Relaxed structures: Pnma MoGe2(001) on Imm2 Cu2SnTe3(010)

5 cells of MoGe2(001) on 4 of Cu2SnTe3(010), with [100] along [001]; the film is strained by +0.8% and −4.7% in the plane and +1.0% along its normal. The learned potential PET-MAD placed the film on the substrate, for up to three pairs of terminations. DFT then relaxed up to 6 Å on each side of the interface, with the rest of the substrate held and the rest of the film rigid, and the same atoms of each slab alone.

The interface (16 Cu, 60 Ge, 30 Mo, 8 Sn and 24 Te atoms), relaxed in r2SCAN+rVV10:
138
Lattice="0 6.0386 0 -17.3975 0 0 0 0 38.4" pbc="T T F"
Te -15.233 4.525 6.865
Te -10.884 4.525 6.865
Te -6.535 4.525 6.865
Te -2.185 4.525 6.865
Cu -13.058 5.583 7.574
Cu -8.708 5.583 7.574
Cu -4.359 5.583 7.574
Cu -0.009 5.583 7.574
Te -13.055 1.366 9.314
Te -8.706 1.366 9.314
Te -4.356 1.366 9.314
Te -0.007 1.366 9.314
Sn -15.23 3.203 9.268
Sn -10.881 3.203 9.268
Sn -6.532 3.203 9.268
Sn -2.182 3.203 9.268
Cu -13.048 0.004 11.501
Cu -8.698 0.004 11.501
Cu -4.349 0.004 11.501
Cu 0 0.004 11.501
Te -15.223 4.703 11.62
Te -10.873 4.703 11.62
Te -6.524 4.703 11.62
Te -2.175 4.703 11.62
Te -13.06 1.799 13.242
Te -8.659 1.696 13.363
Te -0.054 1.687 13.373
Cu -6.406 2.94 13.532
Cu -2.308 2.932 13.52
Cu -15.292 2.977 13.477
Cu -10.827 2.969 13.468
Te -4.359 1.413 13.756
Sn -13.052 0.306 15.527
Te -15.168 4.483 15.573
Te -10.95 4.464 15.57
Sn -8.647 0.137 15.671
Sn -0.082 0.151 15.705
Te -6.615 4.216 15.787
Te -2.103 4.209 15.763
Sn -4.353 0.047 16.461
Te -9.47 1.999 17.745
Te -16.648 2.038 17.765
Te -13.062 2.06 17.813
Cu -14.858 4.086 18.128
Cu -11.261 4.072 18.127
Te -4.342 3.018 18.227
Cu -1.446 3.352 18.22
Cu -7.421 3.492 18.233
Ge -16.605 5.037 19.406
Ge -9.501 5.02 19.389
Ge -13.056 5.081 19.36
Ge -6.131 5.114 19.464
Ge -2.567 5.11 19.452
Mo -4.35 0.841 19.599
Mo -14.813 0.914 19.608
Mo -11.299 0.91 19.603
Mo -7.875 0.903 19.658
Mo -0.84 0.907 19.66
Mo -14.807 3.942 20.922
Mo -11.301 3.942 20.92
Mo -4.354 3.868 20.93
Mo -7.806 3.894 20.954
Mo -0.908 3.892 20.951
Ge -6.104 1.948 21.241
Ge -2.606 1.947 21.25
Ge -13.054 2.02 21.235
Ge -16.52 2.001 21.28
Ge -9.59 2.001 21.272
Ge -14.793 0.228 22.092
Ge -11.315 0.227 22.09
Ge -7.844 0.209 22.101
Ge -4.356 0.193 22.086
Ge -0.868 0.207 22.102
Ge -16.532 4.573 22.766
Ge -13.054 4.579 22.756
Ge -9.578 4.573 22.766
Ge -6.089 4.559 22.765
Ge -2.622 4.559 22.765
Ge -14.792 2.808 23.578
Ge -11.316 2.808 23.577
Ge -7.836 2.796 23.574
Ge -4.356 2.787 23.582
Ge -0.876 2.795 23.576
Mo -16.527 0.889 23.918
Mo -13.054 0.893 23.908
Mo -9.582 0.889 23.917
Mo -6.095 0.877 23.914
Mo -2.616 0.877 23.914
Mo -16.534 3.901 25.258
Mo -13.055 3.901 25.258
Mo -9.575 3.901 25.258
Mo -6.096 3.901 25.258
Mo -2.616 3.901 25.258
Ge -14.794 5.813 25.585
Ge -11.315 5.813 25.585
Ge -7.835 5.813 25.585
Ge -4.356 5.813 25.585
Ge -0.876 5.813 25.585
Ge -16.532 1.561 26.415
Ge -13.053 1.561 26.415
Ge -9.573 1.561 26.415
Ge -6.093 1.561 26.415
Ge -2.614 1.561 26.415
Ge -14.792 3.241 27.09
Ge -11.313 3.241 27.09
Ge -7.833 3.241 27.09
Ge -4.354 3.241 27.09
Ge -0.874 3.241 27.09
Ge -16.531 5.017 27.951
Ge -13.052 5.017 27.951
Ge -9.572 5.017 27.951
Ge -6.093 5.017 27.951
Ge -2.613 5.017 27.951
Mo -14.793 0.896 28.255
Mo -11.313 0.896 28.255
Mo -7.834 0.896 28.255
Mo -4.354 0.896 28.255
Mo -0.875 0.896 28.255
Mo -14.793 3.94 29.554
Mo -11.313 3.94 29.554
Mo -7.834 3.94 29.554
Mo -4.354 3.94 29.554
Mo -0.875 3.94 29.554
Ge -16.533 2.031 29.851
Ge -13.054 2.031 29.851
Ge -9.574 2.031 29.851
Ge -6.095 2.031 29.851
Ge -2.615 2.031 29.851
Ge -14.793 0.234 30.854
Ge -11.314 0.234 30.854
Ge -7.835 0.234 30.854
Ge -4.355 0.234 30.854
Ge -0.875 0.234 30.854
Ge -16.532 4.427 31.579
Ge -13.053 4.427 31.579
Ge -9.573 4.427 31.579
Ge -6.094 4.427 31.579
Ge -2.615 4.427 31.579

The strained slab of Pnma MoGe2(001) alone (60 Ge and 30 Mo atoms), relaxed in r2SCAN+rVV10:
90
Lattice="0 6.0386 0 -17.3975 0 0 0 0 25.6" pbc="T T F"
Ge -9.584 4.985 6.643
Ge -16.592 5.032 6.691
Ge -2.554 5.038 6.695
Ge -6.107 5.201 6.749
Ge -13.056 5.211 6.761
Mo -14.902 0.808 6.981
Mo -11.205 0.811 6.998
Mo -7.955 0.803 6.997
Mo -4.262 0.798 6.976
Mo -0.874 0.79 7.074
Ge -13.057 2.47 7.098
Ge -6.104 2.459 7.13
Mo -14.834 3.912 8.172
Mo -11.285 3.91 8.184
Mo -7.876 3.914 8.186
Mo -4.325 3.921 8.168
Mo -0.878 3.904 8.249
Ge -16.546 1.973 8.566
Ge -9.58 1.973 8.617
Ge -2.61 1.976 8.552
Ge -14.648 0.347 9.381
Ge -11.457 0.323 9.397
Ge -7.703 0.323 9.398
Ge -4.508 0.355 9.382
Ge -0.882 0.182 9.467
Ge -13.062 4.487 10.044
Ge -6.095 4.49 10.044
Ge -16.466 4.592 10.077
Ge -9.581 4.633 10.061
Ge -2.694 4.59 10.076
Ge -11.325 2.757 10.841
Ge -7.833 2.76 10.84
Ge -14.774 2.734 10.852
Ge -4.385 2.734 10.852
Ge -0.882 2.806 10.858
Mo -13.056 0.809 11.303
Mo -9.579 0.848 11.26
Mo -6.102 0.81 11.303
Mo -16.539 0.852 11.26
Mo -2.62 0.851 11.26
Mo -16.539 3.852 12.58
Mo -13.059 3.852 12.58
Mo -9.58 3.852 12.58
Mo -6.1 3.852 12.58
Mo -2.621 3.852 12.58
Ge -14.799 5.763 12.908
Ge -11.319 5.763 12.908
Ge -7.84 5.763 12.908
Ge -4.36 5.763 12.908
Ge -0.881 5.763 12.908
Ge -16.537 1.511 13.738
Ge -13.057 1.511 13.738
Ge -9.578 1.511 13.738
Ge -6.098 1.511 13.738
Ge -2.619 1.511 13.738
Ge -14.797 3.192 14.412
Ge -11.318 3.192 14.412
Ge -7.838 3.192 14.412
Ge -4.359 3.192 14.412
Ge -0.879 3.192 14.412
Ge -16.536 4.967 15.274
Ge -13.056 4.967 15.274
Ge -9.577 4.967 15.274
Ge -6.097 4.967 15.274
Ge -2.618 4.967 15.274
Mo -14.797 0.846 15.577
Mo -11.318 0.846 15.577
Mo -7.838 0.846 15.577
Mo -4.359 0.846 15.577
Mo -0.879 0.846 15.577
Mo -14.797 3.89 16.877
Mo -11.318 3.89 16.877
Mo -7.838 3.89 16.877
Mo -4.359 3.89 16.877
Mo -0.879 3.89 16.877
Ge -16.538 1.982 17.173
Ge -13.058 1.982 17.173
Ge -9.579 1.982 17.173
Ge -6.099 1.982 17.173
Ge -2.62 1.982 17.173
Ge -14.798 0.185 18.176
Ge -11.319 0.185 18.176
Ge -7.839 0.185 18.176
Ge -4.36 0.185 18.176
Ge -0.88 0.185 18.176
Ge -16.537 4.378 18.901
Ge -13.057 4.378 18.901
Ge -9.578 4.378 18.901
Ge -6.099 4.378 18.901
Ge -2.619 4.378 18.901

The interface (16 Cu, 60 Ge, 30 Mo, 8 Sn and 24 Te atoms), relaxed in r2SCAN+rVV10:
138
Lattice="0 6.0386 0 -17.3975 0 0 0 0 38.4" pbc="T T F"
Te -15.233 4.525 6.709
Te -10.884 4.525 6.709
Te -6.535 4.525 6.709
Te -2.185 4.525 6.709
Cu -13.058 5.583 7.418
Cu -8.708 5.583 7.418
Cu -4.359 5.583 7.418
Cu -0.009 5.583 7.418
Sn -15.23 3.203 9.112
Sn -10.881 3.203 9.112
Sn -6.532 3.203 9.112
Sn -2.182 3.203 9.112
Te -13.055 1.366 9.158
Te -8.706 1.366 9.158
Te -4.356 1.366 9.158
Te -0.007 1.366 9.158
Cu -13.048 0.004 11.344
Cu -8.698 0.004 11.344
Cu -4.349 0.004 11.344
Cu 0 0.004 11.344
Te -15.223 4.703 11.464
Te -10.873 4.703 11.464
Te -6.524 4.703 11.464
Te -2.175 4.703 11.464
Te -13.082 1.703 13.224
Te -8.698 1.737 13.182
Te -4.317 1.7 13.226
Te -0.003 1.659 13.27
Cu -10.903 2.999 13.365
Cu -6.494 3.001 13.368
Cu -15.258 3.05 13.462
Cu -2.145 3.053 13.464
Sn -8.699 0.097 15.38
Sn -13.036 0.12 15.496
Sn -4.354 0.13 15.51
Sn -17.395 0.094 15.612
Te -10.848 4.323 15.572
Te -6.546 4.33 15.573
Te -15.136 4.253 15.803
Te -2.256 4.251 15.806
Te -8.694 1.752 17.618
Te -13.014 1.843 17.72
Te -4.375 1.866 17.734
Te -17.395 2.083 17.68
Cu -10.821 3.194 17.858
Cu -6.575 3.211 17.864
Cu -15.569 3.731 18.536
Cu -1.873 3.674 18.559
Ge -15.677 0.139 19.455
Ge -1.762 0.13 19.452
Ge -12.205 0.121 19.604
Ge -5.23 0.128 19.595
Ge -8.716 0.059 19.651
Ge -10.461 4.139 20.024
Ge -6.975 4.14 20.028
Ge -13.882 4.219 20.164
Ge -3.555 4.228 20.17
Ge -0.018 4.295 20.151
Ge -15.687 2.292 21.221
Ge -12.229 2.301 21.244
Ge -8.716 2.298 21.215
Ge -5.205 2.298 21.244
Ge -1.749 2.292 21.212
Mo -13.993 0.411 21.535
Mo -10.48 0.403 21.505
Mo -6.951 0.401 21.506
Mo -3.443 0.41 21.539
Mo -0.021 0.402 21.546
Mo -10.458 3.507 22.71
Mo -6.976 3.506 22.71
Mo -0.019 3.483 22.73
Mo -13.949 3.506 22.757
Mo -3.484 3.504 22.757
Ge -15.696 5.401 23.186
Ge -12.215 5.402 23.171
Ge -8.716 5.394 23.166
Ge -5.218 5.401 23.172
Ge -1.74 5.4 23.186
Ge -13.943 1.16 23.976
Ge -10.457 1.16 23.955
Ge -6.977 1.159 23.955
Ge -3.491 1.16 23.977
Ge -0.019 1.161 23.976
Ge -15.678 2.83 24.608
Ge -12.193 2.833 24.597
Ge -8.717 2.834 24.589
Ge -5.242 2.832 24.597
Ge -1.756 2.83 24.608
Ge -13.936 4.6 25.46
Ge -10.456 4.6 25.46
Ge -6.977 4.6 25.46
Ge -3.497 4.6 25.46
Ge -0.018 4.6 25.46
Mo -15.676 0.474 25.787
Mo -12.197 0.474 25.787
Mo -8.717 0.474 25.787
Mo -5.237 0.474 25.787
Mo -1.758 0.474 25.787
Mo -15.676 3.482 27.079
Mo -12.197 3.482 27.079
Mo -8.717 3.482 27.079
Mo -5.238 3.482 27.079
Mo -1.758 3.482 27.079
Ge -13.936 1.548 27.528
Ge -10.456 1.548 27.528
Ge -6.977 1.548 27.528
Ge -3.497 1.548 27.528
Ge -0.018 1.548 27.528
Ge -15.675 5.766 28.307
Ge -12.195 5.766 28.307
Ge -8.715 5.766 28.307
Ge -5.236 5.766 28.307
Ge -1.756 5.766 28.307
Ge -13.935 4.008 28.987
Ge -10.455 4.008 28.987
Ge -6.976 4.008 28.987
Ge -3.496 4.008 28.987
Ge -0.017 4.008 28.987
Mo -13.936 0.394 30.146
Mo -10.456 0.394 30.146
Mo -6.977 0.394 30.146
Mo -3.497 0.394 30.146
Mo -0.018 0.394 30.146
Ge -15.674 2.241 30.368
Ge -12.194 2.241 30.368
Ge -8.714 2.241 30.368
Ge -5.235 2.241 30.368
Ge -1.756 2.241 30.368
Mo -13.935 3.638 31.446
Mo -10.455 3.638 31.446
Mo -6.976 3.638 31.446
Mo -3.496 3.638 31.446
Mo -0.017 3.638 31.446
Ge -15.673 5.366 31.698
Ge -12.194 5.366 31.698
Ge -8.714 5.366 31.698
Ge -5.235 5.366 31.698
Ge -1.755 5.366 31.698

The strained slab of Pnma MoGe2(001) alone (60 Ge and 30 Mo atoms), relaxed in r2SCAN+rVV10:
90
Lattice="0 6.0386 0 -17.3975 0 0 0 0 25.6" pbc="T T F"
Ge -15.672 0.166 6.564
Ge -12.195 0.166 6.564
Ge -8.714 0.168 6.563
Ge -5.234 0.165 6.562
Ge -1.755 0.168 6.563
Ge -13.932 4.383 7.385
Ge -10.452 4.386 7.384
Ge -6.973 4.386 7.384
Ge -3.493 4.386 7.384
Ge -0.014 4.385 7.384
Ge -15.674 2.252 8.389
Ge -12.196 2.252 8.39
Ge -8.715 2.252 8.39
Ge -5.236 2.251 8.391
Ge -1.756 2.252 8.39
Mo -13.934 0.434 8.786
Mo -10.455 0.435 8.786
Mo -6.976 0.434 8.786
Mo -3.495 0.434 8.786
Mo -0.016 0.435 8.786
Mo -13.935 3.491 9.928
Mo -10.455 3.49 9.927
Mo -6.976 3.49 9.927
Mo -3.496 3.49 9.927
Mo -0.016 3.49 9.927
Ge -15.675 5.401 10.387
Ge -12.195 5.401 10.387
Ge -8.716 5.401 10.386
Ge -5.236 5.401 10.387
Ge -1.756 5.401 10.387
Ge -13.935 1.16 11.204
Ge -10.455 1.16 11.204
Ge -6.976 1.159 11.203
Ge -3.496 1.159 11.204
Ge -0.017 1.16 11.204
Ge -15.674 2.838 11.816
Ge -12.195 2.838 11.816
Ge -8.715 2.838 11.816
Ge -5.236 2.838 11.816
Ge -1.756 2.838 11.816
Ge -13.934 4.603 12.688
Ge -10.455 4.603 12.688
Ge -6.975 4.603 12.688
Ge -3.496 4.603 12.688
Ge -0.016 4.603 12.688
Mo -15.675 0.477 13.015
Mo -12.195 0.477 13.015
Mo -8.715 0.477 13.015
Mo -5.236 0.477 13.015
Mo -1.756 0.477 13.015
Mo -15.675 3.485 14.307
Mo -12.195 3.485 14.307
Mo -8.716 3.485 14.307
Mo -5.236 3.485 14.307
Mo -1.757 3.485 14.307
Ge -13.934 1.551 14.756
Ge -10.455 1.551 14.756
Ge -6.975 1.551 14.756
Ge -3.496 1.551 14.756
Ge -0.016 1.551 14.756
Ge -15.673 5.769 15.535
Ge -12.194 5.769 15.535
Ge -8.714 5.769 15.535
Ge -5.234 5.769 15.535
Ge -1.755 5.769 15.535
Ge -13.933 4.011 16.215
Ge -10.454 4.011 16.215
Ge -6.974 4.011 16.215
Ge -3.495 4.011 16.215
Ge -0.015 4.011 16.215
Mo -13.934 0.397 17.374
Mo -10.455 0.397 17.374
Mo -6.975 0.397 17.374
Mo -3.496 0.397 17.374
Mo -0.016 0.397 17.374
Ge -15.672 2.244 17.596
Ge -12.193 2.244 17.596
Ge -8.713 2.244 17.596
Ge -5.234 2.244 17.596
Ge -1.754 2.244 17.596
Mo -13.933 3.641 18.674
Mo -10.454 3.641 18.674
Mo -6.974 3.641 18.674
Mo -3.495 3.641 18.674
Mo -0.015 3.641 18.674
Ge -15.672 5.369 18.926
Ge -12.192 5.369 18.926
Ge -8.713 5.369 18.926
Ge -5.233 5.369 18.926
Ge -1.754 5.369 18.926
